Relaxed structures from a DFT study of a neutral Sb atom on As's site in clean GaAs(111)B-2×2

They can include metastable forms and reference structures, such as a clean host or a free molecule. Learned potentials proposed many of the starting structures, and made any amorphous part.

A slab (As71Ga60H18Sb), relaxed in r2SCAN+rVV10 with the first 45 atoms held:
150
Lattice="13.834 0 0 6.917 11.9806 0 0 0 32.5" pbc="T T F"
H 12.394 0.087 6
H 0.795 1.204 6
H 7.562 2.704 6
H 5.477 4.08 6
H 7.712 5.197 6
H 14.479 6.697 6
H 12.394 8.073 6
H 14.628 9.191 6
H 7.562 10.691 6
As 0 0 6.51
As 6.917 3.994 6.51
As 13.834 7.987 6.51
H 6.917 0 7.4
H 3.458 1.997 7.4
H 10.375 1.997 7.4
H 13.834 3.994 7.4
H 3.459 5.99 7.4
H 10.376 5.99 7.4
H 6.917 7.987 7.4
H 10.376 9.984 7.4
H 17.293 9.984 7.4
Ga 0 0 8.97
Ga 6.917 0 8.97
Ga 3.458 1.997 8.97
Ga 10.375 1.997 8.97
Ga 6.917 3.994 8.97
Ga 13.834 3.994 8.97
Ga 3.459 5.99 8.97
Ga 10.376 5.99 8.97
Ga 6.917 7.987 8.97
Ga 13.834 7.987 8.97
Ga 10.376 9.984 8.97
Ga 17.293 9.984 8.97
As 2.306 0 9.785
As 9.223 0 9.785
As 5.764 1.997 9.785
As 12.681 1.997 9.785
As 2.306 3.994 9.785
As 9.223 3.994 9.785
As 5.764 5.99 9.785
As 12.681 5.99 9.785
As 9.223 7.987 9.785
As 16.14 7.987 9.785
As 5.764 9.984 9.785
As 12.681 9.984 9.785
Ga 2.282 0 12.242
Ga 9.214 0 12.205
Ga 5.78 2.013 12.23
Ga 12.699 1.982 12.23
Ga 9.198 3.993 12.242
Ga 16.132 3.995 12.205
Ga 5.782 5.976 12.23
Ga 12.697 6.006 12.23
Ga 9.215 7.987 12.204
Ga 16.115 7.988 12.241
Ga 5.78 10.001 12.23
Ga 12.698 9.969 12.23
As 4.615 0.001 13.015
As 11.52 0.002 13.014
As 4.604 3.994 13.014
As 11.532 3.994 13.016
As 4.615 7.987 13.014
As 11.52 7.987 13.014
As 8.072 1.987 13.068
As 14.991 2.007 13.068
As 8.074 5.999 13.068
As 14.989 5.981 13.067
As 8.072 9.974 13.065
As 14.989 9.993 13.068
Ga 11.527 0.003 15.436
Ga 4.615 3.994 15.436
Ga 11.527 7.985 15.437
Ga 4.621 0.001 15.48
Ga 8.066 1.99 15.516
Ga 14.984 2.006 15.516
Ga 11.538 3.994 15.482
Ga 8.066 5.997 15.517
Ga 14.981 5.983 15.514
Ga 4.621 7.987 15.479
Ga 8.066 9.977 15.512
Ga 14.981 9.99 15.516
As 13.81 0 16.284
As 3.476 2.015 16.281
As 10.39 1.982 16.283
As 6.894 3.993 16.293
As 3.473 5.973 16.275
As 10.391 6.005 16.284
As 13.807 7.986 16.291
As 10.391 9.968 16.275
As 17.308 10.001 16.275
As 6.912 0 16.362
As 13.83 3.994 16.362
As 6.913 7.987 16.357
Ga 13.777 -0.001 18.721
Ga 3.494 2.046 18.723
Ga 10.404 1.957 18.726
Ga 6.863 3.993 18.733
Ga 3.486 5.944 18.714
Ga 10.406 6.034 18.726
Ga 13.773 7.986 18.73
Ga 10.408 9.942 18.715
Ga 17.324 10.029 18.715
Ga 6.914 0 18.832
Ga 13.831 3.994 18.832
Ga 6.914 7.988 18.825
As 2.307 0.003 19.316
As 9.222 3.996 19.348
As 16.138 7.987 19.315
As 12.677 1.984 19.639
As 2.319 3.995 19.637
As 5.754 5.982 19.636
As 9.237 7.992 19.626
As 12.675 9.974 19.648
As 19.593 9.993 19.64
As 16.154 11.978 19.629
As 5.763 2.006 19.655
As 12.674 5.997 19.655
Ga 2.308 0.005 21.682
Ga 9.217 4.003 21.722
Ga 16.136 7.989 21.681
Ga 12.588 1.834 22.12
Ga 5.675 2.159 22.141
Ga 2.495 3.995 22.124
Ga 5.662 5.836 22.114
Ga 12.587 6.15 22.141
Ga 9.409 7.994 22.108
Ga 12.584 9.821 22.131
Ga 19.505 10.15 22.122
Ga 16.329 11.976 22.111
As 4.524 -0.001 22.693
As 1.196 1.924 22.687
As 8.119 2.058 22.701
As 11.45 3.983 22.704
As 8.095 5.947 22.684
As 15.032 6.066 22.69
As 18.357 7.992 22.682
As 15.029 9.91 22.687
As 8.112 10.062 22.68
As 11.526 0 23.298
As 4.613 4.002 23.303
As 11.518 7.987 23.304
As 1.583 1.24 25.004
As 8.595 2.586 25.037
As 10.752 3.833 25.039
As 15.43 6.749 25.006
As 17.579 7.991 25.001
As 15.429 9.232 25.003
As 8.499 10.738 24.999
As 10.649 11.977 25.008
Sb 8.491 5.258 25.193

A slab (As71Ga60H18Sb), relaxed in r2SCAN+rVV10 with the first 45 atoms held:
150
Lattice="13.834 0 0 6.917 11.9806 0 0 0 32.5" pbc="T T F"
H 12.394 0.087 6
H 0.795 1.204 6
H 7.562 2.704 6
H 5.477 4.08 6
H 7.712 5.197 6
H 14.479 6.697 6
H 12.394 8.073 6
H 14.628 9.191 6
H 7.562 10.691 6
As 0 0 6.51
As 6.917 3.994 6.51
As 13.834 7.987 6.51
H 6.917 0 7.4
H 3.458 1.997 7.4
H 10.375 1.997 7.4
H 13.834 3.994 7.4
H 3.459 5.99 7.4
H 10.376 5.99 7.4
H 6.917 7.987 7.4
H 10.376 9.984 7.4
H 17.293 9.984 7.4
Ga 0 0 8.97
Ga 6.917 0 8.97
Ga 3.458 1.997 8.97
Ga 10.375 1.997 8.97
Ga 6.917 3.994 8.97
Ga 13.834 3.994 8.97
Ga 3.459 5.99 8.97
Ga 10.376 5.99 8.97
Ga 6.917 7.987 8.97
Ga 13.834 7.987 8.97
Ga 10.376 9.984 8.97
Ga 17.293 9.984 8.97
As 2.306 0 9.785
As 9.223 0 9.785
As 5.764 1.997 9.785
As 12.681 1.997 9.785
As 2.306 3.994 9.785
As 9.223 3.994 9.785
As 5.764 5.99 9.785
As 12.681 5.99 9.785
As 9.223 7.987 9.785
As 16.14 7.987 9.785
As 5.764 9.984 9.785
As 12.681 9.984 9.785
Ga 2.28 0 12.243
Ga 9.213 0.001 12.205
Ga 5.781 2.013 12.229
Ga 12.698 1.984 12.23
Ga 9.198 3.995 12.242
Ga 16.133 3.994 12.205
Ga 5.783 5.976 12.23
Ga 12.698 6.006 12.229
Ga 9.214 7.986 12.204
Ga 16.116 7.988 12.243
Ga 5.782 9.999 12.229
Ga 12.698 9.968 12.231
As 4.615 0.001 13.014
As 11.521 0 13.009
As 4.605 3.994 13.013
As 11.532 3.995 13.017
As 4.617 7.987 13.017
As 11.519 7.986 13.013
As 8.072 1.988 13.069
As 14.99 2.007 13.068
As 8.073 6 13.072
As 14.99 5.981 13.066
As 8.072 9.972 13.068
As 14.989 9.994 13.068
Ga 11.529 0 15.428
Ga 4.616 3.995 15.435
Ga 11.526 7.985 15.435
Ga 4.622 0.002 15.479
Ga 8.064 1.992 15.517
Ga 14.984 2.006 15.516
Ga 11.536 3.996 15.483
Ga 8.066 5.997 15.522
Ga 14.981 5.983 15.514
Ga 4.625 7.986 15.483
Ga 8.065 9.973 15.517
Ga 14.981 9.991 15.516
As 3.477 2.017 16.277
As 10.392 1.978 16.271
As 6.893 3.995 16.301
As 3.473 5.973 16.274
As 10.39 6.008 16.291
As 13.806 7.986 16.286
As 10.392 9.968 16.274
As 17.309 10.001 16.273
As 20.726 11.979 16.282
As 6.912 0.002 16.362
As 13.828 3.994 16.362
As 6.914 7.984 16.374
Ga 13.778 0 18.719
Ga 10.409 1.949 18.71
Ga 3.494 2.048 18.718
Ga 6.862 3.995 18.744
Ga 3.488 5.945 18.713
Ga 10.405 6.036 18.738
Ga 13.771 7.986 18.725
Ga 10.408 9.94 18.713
Ga 17.324 10.03 18.712
Ga 6.917 0.002 18.831
Ga 13.829 3.993 18.831
Ga 6.916 7.985 18.849
As 2.308 0.004 19.309
As 9.229 3.985 19.334
As 16.136 7.987 19.309
As 12.676 1.981 19.639
As 2.317 3.996 19.631
As 12.675 9.977 19.642
As 19.592 9.996 19.643
As 16.158 11.978 19.628
As 5.76 2.007 19.656
As 5.746 5.978 19.661
As 12.674 5.999 19.656
As 9.244 7.997 19.65
Ga 2.311 0.032 21.673
Ga 9.26 3.931 21.702
Ga 16.111 8 21.673
Ga 12.594 1.822 22.119
Ga 5.67 2.163 22.142
Ga 2.464 3.988 22.116
Ga 5.547 5.832 22.145
Ga 12.586 6.156 22.142
Ga 9.47 8.097 22.137
Ga 12.607 9.845 22.124
Ga 19.504 10.149 22.122
Ga 16.336 11.969 22.112
As 4.523 0.008 22.689
As 1.186 1.929 22.684
As 8.122 2.031 22.702
As 11.474 3.967 22.705
As 15.025 6.071 22.686
As 18.315 8.01 22.688
As 15.031 9.922 22.683
As 8.116 10.108 22.685
Sb 8.098 5.945 22.843
As 4.557 3.971 23.315
As 11.573 8.022 23.315
As 18.446 11.978 23.299
As 3.74 0.021 25.004
As 1.595 1.273 25.001
As 8.611 2.572 25.038
As 10.762 3.814 25.042
As 15.406 6.756 25.002
As 17.55 8.007 25.007
As 15.395 9.24 25.001
As 8.501 10.77 25.005
As 8.621 5.039 25.263

A slab (As71Ga60H18Sb), relaxed in r2SCAN+rVV10 with the first 45 atoms held:
150
Lattice="13.834 0 0 6.917 11.9806 0 0 0 32.5" pbc="T T F"
H 12.394 0.087 6
H 0.795 1.204 6
H 7.562 2.704 6
H 5.477 4.08 6
H 7.712 5.197 6
H 14.479 6.697 6
H 12.394 8.073 6
H 14.628 9.191 6
H 7.562 10.691 6
As 0 0 6.51
As 6.917 3.994 6.51
As 13.834 7.987 6.51
H 6.917 0 7.4
H 3.458 1.997 7.4
H 10.375 1.997 7.4
H 13.834 3.994 7.4
H 3.459 5.99 7.4
H 10.376 5.99 7.4
H 6.917 7.987 7.4
H 10.376 9.984 7.4
H 17.293 9.984 7.4
Ga 0 0 8.97
Ga 6.917 0 8.97
Ga 3.458 1.997 8.97
Ga 10.375 1.997 8.97
Ga 6.917 3.994 8.97
Ga 13.834 3.994 8.97
Ga 3.459 5.99 8.97
Ga 10.376 5.99 8.97
Ga 6.917 7.987 8.97
Ga 13.834 7.987 8.97
Ga 10.376 9.984 8.97
Ga 17.293 9.984 8.97
As 2.306 0 9.785
As 9.223 0 9.785
As 5.764 1.997 9.785
As 12.681 1.997 9.785
As 2.306 3.994 9.785
As 9.223 3.994 9.785
As 5.764 5.99 9.785
As 12.681 5.99 9.785
As 9.223 7.987 9.785
As 16.14 7.987 9.785
As 5.764 9.984 9.785
As 12.681 9.984 9.785
Ga 2.281 0 12.242
Ga 9.213 0.001 12.204
Ga 5.781 2.013 12.23
Ga 12.7 1.983 12.23
Ga 9.198 3.994 12.242
Ga 16.132 3.994 12.204
Ga 5.781 5.975 12.23
Ga 12.7 6.005 12.23
Ga 9.213 7.987 12.204
Ga 16.115 7.987 12.242
Ga 5.781 9.998 12.23
Ga 12.698 9.971 12.23
As 4.615 0.001 13.017
As 11.521 0 13.009
As 4.604 3.994 13.014
As 11.533 3.994 13.015
As 4.615 7.986 13.017
As 11.521 7.987 13.009
As 8.072 1.988 13.069
As 14.991 2.007 13.069
As 8.072 5.999 13.069
As 14.991 5.98 13.069
As 8.073 9.974 13.067
As 14.99 9.994 13.067
Ga 11.529 0 15.429
Ga 4.612 3.994 15.436
Ga 11.529 7.988 15.429
Ga 4.621 0.003 15.484
Ga 8.064 1.991 15.518
Ga 14.985 2.006 15.518
Ga 11.539 3.994 15.481
Ga 8.064 5.997 15.518
Ga 14.985 5.982 15.518
Ga 4.621 7.985 15.484
Ga 8.065 9.976 15.515
Ga 14.983 9.992 15.515
As 13.808 0 16.283
As 3.476 2.016 16.286
As 10.391 1.979 16.274
As 6.89 3.993 16.296
As 3.476 5.971 16.287
As 10.391 6.009 16.274
As 13.808 7.986 16.283
As 10.392 9.966 16.274
As 17.309 10.001 16.274
As 6.913 0 16.365
As 13.83 3.993 16.365
As 6.913 7.987 16.365
Ga 13.775 0.001 18.72
Ga 10.408 1.948 18.714
Ga 3.491 2.045 18.731
Ga 6.858 3.994 18.737
Ga 3.491 5.943 18.731
Ga 10.408 6.039 18.714
Ga 13.774 7.986 18.72
Ga 10.409 9.936 18.714
Ga 17.326 10.032 18.714
Ga 6.914 0.001 18.835
Ga 13.832 3.994 18.835
Ga 6.914 7.987 18.835
As 9.226 3.994 19.31
As 16.139 7.99 19.31
As 9.222 11.978 19.31
As 12.673 1.985 19.645
As 12.673 6.002 19.644
As 9.24 7.989 19.634
As 12.676 9.97 19.645
As 19.593 9.997 19.644
As 16.157 11.979 19.634
As 5.76 2.005 19.66
As 2.318 3.994 19.65
As 5.76 5.981 19.661
Ga 9.233 3.995 21.674
Ga 16.136 7.997 21.674
Ga 9.219 11.973 21.674
Ga 12.57 1.827 22.127
Ga 5.709 2.093 22.15
Ga 2.419 3.994 22.142
Ga 5.708 5.894 22.15
Ga 12.571 6.16 22.127
Ga 9.427 7.998 22.12
Ga 12.589 9.803 22.127
Ga 19.507 10.165 22.127
Ga 16.344 11.97 22.12
As 1.168 1.901 22.679
As 8.148 2.058 22.678
As 11.447 3.994 22.686
As 8.147 5.93 22.678
As 15.003 6.087 22.678
As 18.354 8.023 22.681
As 15.028 9.915 22.684
As 8.112 10.054 22.683
As 11.437 11.945 22.681
As 11.528 0 23.313
As 11.527 7.986 23.313
Sb 4.61 3.993 23.553
As 1.585 1.236 24.996
As 8.514 2.751 24.995
As 10.663 3.994 25.004
As 8.514 5.237 24.996
As 15.418 6.752 24.995
As 17.57 7.995 24.997
As 15.42 9.235 25.002
As 8.502 10.733 25.001
As 10.653 11.973 24.998

A slab (As71Ga60H18Sb), relaxed in r2SCAN+rVV10 with the first 45 atoms held:
150
Lattice="13.834 0 0 6.917 11.9806 0 0 0 32.5" pbc="T T F"
H 12.394 0.087 6
H 0.795 1.204 6
H 7.562 2.704 6
H 5.477 4.08 6
H 7.712 5.197 6
H 14.479 6.697 6
H 12.394 8.073 6
H 14.628 9.191 6
H 7.562 10.691 6
As 0 0 6.51
As 6.917 3.994 6.51
As 13.834 7.987 6.51
H 6.917 0 7.4
H 3.458 1.997 7.4
H 10.375 1.997 7.4
H 13.834 3.994 7.4
H 3.459 5.99 7.4
H 10.376 5.99 7.4
H 6.917 7.987 7.4
H 10.376 9.984 7.4
H 17.293 9.984 7.4
Ga 0 0 8.97
Ga 6.917 0 8.97
Ga 3.458 1.997 8.97
Ga 10.375 1.997 8.97
Ga 6.917 3.994 8.97
Ga 13.834 3.994 8.97
Ga 3.459 5.99 8.97
Ga 10.376 5.99 8.97
Ga 6.917 7.987 8.97
Ga 13.834 7.987 8.97
Ga 10.376 9.984 8.97
Ga 17.293 9.984 8.97
As 2.306 0 9.785
As 9.223 0 9.785
As 5.764 1.997 9.785
As 12.681 1.997 9.785
As 2.306 3.994 9.785
As 9.223 3.994 9.785
As 5.764 5.99 9.785
As 12.681 5.99 9.785
As 9.223 7.987 9.785
As 16.14 7.987 9.785
As 5.764 9.984 9.785
As 12.681 9.984 9.785
Ga 2.281 0 12.244
Ga 9.214 0.001 12.205
Ga 5.782 2.012 12.231
Ga 12.698 1.983 12.231
Ga 9.198 3.994 12.244
Ga 16.123 3.994 12.202
Ga 5.782 5.976 12.231
Ga 12.698 6.005 12.231
Ga 9.214 7.987 12.205
Ga 16.115 7.987 12.244
Ga 5.786 9.992 12.227
Ga 12.703 9.976 12.227
As 4.616 0.002 13.02
As 4.595 3.994 12.998
As 11.532 3.994 13.022
As 4.616 7.985 13.02
As 11.525 7.995 12.998
As 18.442 11.973 12.998
As 8.073 1.988 13.074
As 14.989 2.006 13.072
As 8.074 5.999 13.074
As 14.988 5.981 13.072
As 8.075 9.973 13.072
As 14.992 9.995 13.072
Ga 4.595 3.994 15.413
Ga 11.538 8.003 15.413
Ga 18.455 11.966 15.413
Ga 4.62 0.003 15.488
Ga 8.065 1.988 15.526
Ga 14.982 2.002 15.522
Ga 11.541 3.994 15.492
Ga 8.065 6 15.526
Ga 14.981 5.986 15.522
Ga 4.62 7.984 15.488
Ga 8.069 9.977 15.522
Ga 14.986 9.991 15.522
As 3.472 2.017 16.285
As 10.405 1.956 16.261
As 6.865 3.993 16.271
As 3.472 5.971 16.286
As 10.405 6.031 16.261
As 13.808 7.99 16.295
As 10.395 9.968 16.286
As 17.312 10 16.285
As 20.725 11.977 16.295
As 6.912 -0.001 16.371
As 13.831 3.993 16.371
As 6.912 7.988 16.371
Ga 10.475 1.835 18.696
Ga 3.472 2.041 18.73
Ga 6.725 3.994 18.703
Ga 3.471 5.947 18.73
Ga 10.474 6.153 18.696
Ga 13.789 8.002 18.737
Ga 10.414 9.956 18.73
Ga 17.331 10.013 18.73
Ga 20.706 11.966 18.737
Ga 6.918 0.005 18.841
Ga 13.827 3.994 18.841
Ga 6.918 7.982 18.841
As 2.307 0 19.328
Sb 9.223 3.994 19.31
As 16.14 7.987 19.327
As 2.313 3.994 19.648
As 5.727 1.99 19.669
As 12.706 1.967 19.669
As 5.727 5.996 19.669
As 12.706 6.02 19.668
As 9.239 8.023 19.658
As 12.679 9.979 19.659
As 19.596 9.988 19.658
As 16.156 11.945 19.658
Ga 2.307 0.001 21.694
Ga 16.141 7.988 21.694
Ga 9.224 3.995 21.824
Ga 2.491 3.994 22.136
Ga 12.589 9.825 22.143
Ga 19.507 10.143 22.143
Ga 9.412 0.002 22.152
Ga 12.586 1.835 22.16
Ga 5.672 2.16 22.16
Ga 5.671 5.827 22.16
Ga 12.587 6.153 22.159
Ga 9.412 7.986 22.152
As 4.523 0 22.706
As 1.198 1.921 22.704
As 15.033 6.067 22.703
As 18.357 7.988 22.706
As 15.031 9.908 22.703
As 8.115 10.061 22.703
As 8.109 2.062 22.77
As 11.454 3.994 22.773
As 8.108 5.927 22.77
As 4.602 3.993 23.326
As 11.532 7.994 23.325
As 18.449 11.973 23.325
As 1.593 1.244 25.021
As 15.427 6.743 25.021
As 17.573 7.991 25.023
As 15.419 9.226 25.021
As 8.501 10.741 25.021
As 10.656 11.976 25.023
As 8.505 2.752 25.096
As 10.656 3.994 25.099
As 8.506 5.236 25.096

A slab (As71Ga60H18Sb), relaxed in r2SCAN+rVV10 with the first 45 atoms held:
150
Lattice="13.834 0 0 6.917 11.9806 0 0 0 32.5" pbc="T T F"
H 12.394 0.087 6
H 0.795 1.204 6
H 7.562 2.704 6
H 5.477 4.08 6
H 7.712 5.197 6
H 14.479 6.697 6
H 12.394 8.073 6
H 14.628 9.191 6
H 7.562 10.691 6
As 0 0 6.51
As 6.917 3.994 6.51
As 13.834 7.987 6.51
H 6.917 0 7.4
H 3.458 1.997 7.4
H 10.375 1.997 7.4
H 13.834 3.994 7.4
H 3.459 5.99 7.4
H 10.376 5.99 7.4
H 6.917 7.987 7.4
H 10.376 9.984 7.4
H 17.293 9.984 7.4
Ga 0 0 8.97
Ga 6.917 0 8.97
Ga 3.458 1.997 8.97
Ga 10.375 1.997 8.97
Ga 6.917 3.994 8.97
Ga 13.834 3.994 8.97
Ga 3.459 5.99 8.97
Ga 10.376 5.99 8.97
Ga 6.917 7.987 8.97
Ga 13.834 7.987 8.97
Ga 10.376 9.984 8.97
Ga 17.293 9.984 8.97
As 2.306 0 9.785
As 9.223 0 9.785
As 5.764 1.997 9.785
As 12.681 1.997 9.785
As 2.306 3.994 9.785
As 9.223 3.994 9.785
As 5.764 5.99 9.785
As 12.681 5.99 9.785
As 9.223 7.987 9.785
As 16.14 7.987 9.785
As 5.764 9.984 9.785
As 12.681 9.984 9.785
Ga 2.284 0.005 12.24
Ga 5.781 2.013 12.23
Ga 12.699 1.982 12.231
Ga 9.198 3.994 12.243
Ga 16.132 3.994 12.205
Ga 5.781 5.976 12.232
Ga 12.693 6.006 12.228
Ga 9.214 7.987 12.205
Ga 16.115 7.987 12.243
Ga 5.781 9.999 12.23
Ga 12.698 9.97 12.231
Ga 16.134 11.976 12.202
As 4.617 0.002 13.019
As 11.521 0 13.015
As 4.604 3.994 13.017
As 11.531 3.993 13.019
As 4.615 7.987 13.02
As 11.519 7.988 13.015
As 8.076 1.981 13.059
As 14.991 2.008 13.071
As 8.073 6 13.072
As 14.983 5.981 13.058
As 8.076 9.979 13.057
As 14.99 9.992 13.071
Ga 11.53 0.001 15.437
Ga 4.61 3.992 15.441
Ga 11.529 7.989 15.437
Ga 4.624 0.002 15.486
Ga 8.072 1.979 15.502
Ga 14.983 2.007 15.52
Ga 11.538 3.991 15.486
Ga 8.069 5.998 15.523
Ga 14.97 5.983 15.502
Ga 4.62 7.991 15.489
Ga 8.072 9.987 15.5
Ga 14.98 9.99 15.52
As 13.811 0.002 16.29
As 3.474 2.014 16.288
As 10.391 1.977 16.285
As 6.901 3.978 16.273
As 3.456 5.973 16.264
As 10.394 6.007 16.284
As 6.922 8.004 16.349
As 13.807 7.986 16.294
As 10.392 9.969 16.28
As 17.307 10.003 16.284
As 6.914 -0.001 16.369
As 13.828 3.995 16.369
Ga 13.78 0.02 18.729
Ga 10.42 1.938 18.729
Ga 3.492 2.047 18.731
Ga 6.913 3.896 18.702
Ga 17.213 5.942 18.695
Ga 10.405 6.038 18.726
Ga 13.759 7.992 18.735
Ga 10.422 9.951 18.722
Ga 17.326 10.03 18.726
Ga 13.814 3.989 18.842
Ga 6.974 8.091 18.808
Ga 13.836 11.963 18.842
As 2.308 0.003 19.322
As 9.252 3.977 19.337
As 16.112 8.004 19.337
As 9.268 8.007 19.648
As 16.156 11.977 19.646
As 5.76 1.973 19.667
As 12.676 1.986 19.654
As 16.124 3.979 19.656
Sb 5.762 5.985 19.714
As 12.672 6.001 19.656
As 12.674 9.973 19.654
As 19.594 10.031 19.658
Ga 2.305 -0.001 21.688
Ga 9.212 3.996 21.707
Ga 16.148 7.979 21.707
Ga 12.585 1.83 22.135
Ga 12.588 6.15 22.141
Ga 9.408 7.985 22.143
Ga 12.583 9.818 22.135
Ga 19.505 10.143 22.15
Ga 16.325 11.979 22.134
Ga 5.672 2.155 22.16
Ga 2.49 3.993 22.152
Ga 5.664 5.819 22.345
As 1.191 1.916 22.698
As 8.116 2.07 22.715
As 11.445 3.987 22.693
As 15.028 6.066 22.714
As 15.023 9.909 22.69
As 8.113 10.058 22.696
As 11.438 11.973 22.701
As 8.128 5.911 22.771
As 18.346 7.997 22.774
As 11.524 0 23.316
As 11.529 7.984 23.316
As 4.575 3.932 23.397
As 1.584 1.233 25.016
As 8.543 2.731 25.035
As 10.712 3.941 25.023
As 15.386 6.767 25.035
As 15.348 9.251 25.021
As 8.501 10.731 25.016
As 10.651 11.972 25.018
As 8.589 5.216 25.072
As 17.514 8.05 25.074

A slab (As71Ga60H18Sb), relaxed in r2SCAN+rVV10 with the first 45 atoms held:
150
Lattice="13.834 0 0 6.917 11.9806 0 0 0 32.5" pbc="T T F"
H 12.394 0.087 6
H 0.795 1.204 6
H 7.562 2.704 6
H 5.477 4.08 6
H 7.712 5.197 6
H 14.479 6.697 6
H 12.394 8.073 6
H 14.628 9.191 6
H 7.562 10.691 6
As 0 0 6.51
As 6.917 3.994 6.51
As 13.834 7.987 6.51
H 6.917 0 7.4
H 3.458 1.997 7.4
H 10.375 1.997 7.4
H 13.834 3.994 7.4
H 3.459 5.99 7.4
H 10.376 5.99 7.4
H 6.917 7.987 7.4
H 10.376 9.984 7.4
H 17.293 9.984 7.4
Ga 0 0 8.97
Ga 6.917 0 8.97
Ga 3.458 1.997 8.97
Ga 10.375 1.997 8.97
Ga 6.917 3.994 8.97
Ga 13.834 3.994 8.97
Ga 3.459 5.99 8.97
Ga 10.376 5.99 8.97
Ga 6.917 7.987 8.97
Ga 13.834 7.987 8.97
Ga 10.376 9.984 8.97
Ga 17.293 9.984 8.97
As 2.306 0 9.785
As 9.223 0 9.785
As 5.764 1.997 9.785
As 12.681 1.997 9.785
As 2.306 3.994 9.785
As 9.223 3.994 9.785
As 5.764 5.99 9.785
As 12.681 5.99 9.785
As 9.223 7.987 9.785
As 16.14 7.987 9.785
As 5.764 9.984 9.785
As 12.681 9.984 9.785
Ga 2.28 0.003 12.244
Ga 5.78 2.008 12.234
Ga 12.698 1.98 12.232
Ga 9.202 3.994 12.247
Ga 16.115 3.994 12.196
Ga 5.78 5.98 12.234
Ga 12.697 6.009 12.232
Ga 9.221 7.999 12.197
Ga 16.114 7.985 12.244
Ga 5.785 9.999 12.232
Ga 12.702 9.97 12.232
Ga 16.138 11.969 12.197
As 4.582 3.994 12.989
As 11.535 3.994 13.021
As 4.615 7.989 13.022
As 11.523 7.991 13.02
As 11.532 11.979 13.022
As 18.44 11.977 13.02
As 8.083 1.97 13.051
As 14.986 2.006 13.077
As 8.084 6.017 13.051
As 14.986 5.981 13.077
As 8.075 9.978 13.076
As 14.992 9.99 13.076
Ga 4.486 3.994 15.398
Ga 11.546 8.004 15.444
Ga 18.463 11.965 15.444
Ga 4.624 0.003 15.489
Ga 8.128 1.884 15.49
Ga 14.962 1.998 15.529
Ga 11.537 3.994 15.488
Ga 14.962 5.989 15.529
Ga 8.128 6.103 15.49
Ga 4.624 7.985 15.489
Ga 8.072 9.999 15.527
Ga 14.989 9.969 15.527
As 13.81 0 16.309
As 3.443 1.999 16.295
As 10.424 1.96 16.294
Sb 6.887 3.993 16.311
As 10.424 6.027 16.294
As 17.277 5.989 16.295
As 13.81 7.987 16.309
As 10.395 9.971 16.292
As 17.312 9.997 16.291
As 13.825 3.993 16.377
As 6.915 8.023 16.377
As 13.832 11.944 16.377
Ga 13.777 0.001 18.749
Ga 10.407 1.948 18.74
Ga 3.492 2.048 18.742
Ga 3.492 5.941 18.742
Ga 10.407 6.04 18.739
Ga 13.777 7.986 18.749
Ga 10.41 9.939 18.735
Ga 17.326 10.03 18.734
Ga 13.831 3.994 18.85
Ga 6.853 3.994 18.887
Ga 6.92 7.989 18.853
Ga 13.837 11.979 18.853
As 2.309 0.001 19.34
As 16.143 7.987 19.34
As 9.238 3.994 19.368
As 5.748 1.984 19.712
As 12.676 1.987 19.67
As 2.319 3.994 19.662
As 5.748 6.003 19.713
As 12.676 5.999 19.669
As 9.24 7.99 19.659
As 12.675 9.973 19.667
As 19.593 9.994 19.667
As 16.157 11.978 19.659
Ga 2.312 -0.001 21.707
Ga 9.249 3.995 21.731
Ga 16.146 7.99 21.707
Ga 9.412 0.003 22.15
Ga 9.412 7.985 22.15
Ga 12.592 1.834 22.156
Ga 5.667 2.145 22.191
Ga 2.495 3.994 22.153
Ga 5.666 5.843 22.191
Ga 12.593 6.153 22.156
Ga 12.586 9.821 22.153
Ga 19.505 10.147 22.152
As 1.2 1.919 22.714
As 8.12 2.074 22.724
As 11.46 3.994 22.739
As 8.119 5.914 22.725
As 15.035 6.069 22.713
As 18.354 7.998 22.739
As 15.029 9.912 22.707
As 8.113 10.057 22.706
As 11.437 11.97 22.739
As 11.529 0 23.328
As 4.605 3.993 23.345
As 11.529 7.986 23.328
As 1.577 1.234 25.033
As 8.517 2.751 25.044
As 8.518 5.236 25.044
As 15.411 6.753 25.033
As 17.554 8.01 25.05
As 15.397 9.237 25.028
As 8.479 10.731 25.028
As 10.636 11.958 25.05
As 10.668 3.993 25.054
